Relaxed surfaces of NiSn (P63/mmc)

Miller indices refer to the conventional cell with roughly a = 3.9 Å, c = 5.1 Å. A slab's termination, or an adsorbate's site, needn't be the most stable one. Unless it was free, the lattice is the bulk crystal's, which may come from another functional.

A (10-10) slab with H added as an adsorbate (HNi12Sn12), relaxed in RPBE with the first 16 atoms held:
25
Lattice="4.0299 5.1331 0 -4.0299 5.1331 0 0 0 23.5867" pbc="T T F"
Sn 0 3.85 6.038
Sn 0 8.983 6.038
Ni -2.015 5.143 7.075
Ni 2.015 5.143 7.075
Ni -2.015 7.69 7.075
Ni 2.015 7.69 7.075
Sn 0 1.283 8.205
Sn 0 6.416 8.205
Sn -2.015 3.85 9.361
Sn 2.015 3.85 9.361
Ni 0 0 10.543
Ni 0 2.567 10.543
Ni 0 5.133 10.543
Ni 0 7.7 10.543
Sn -2.015 6.416 11.726
Sn 2.015 6.416 11.726
Sn -0.018 3.85 12.862
Sn 0.018 8.983 12.862
Ni -2.015 5.138 14.005
Ni 2.015 7.695 14.005
Ni 2.015 2.595 14.101
Ni 2.015 5.105 14.101
Sn 0 1.283 15.056
H 2.015 3.85 15.132
Sn 0 6.416 15.056
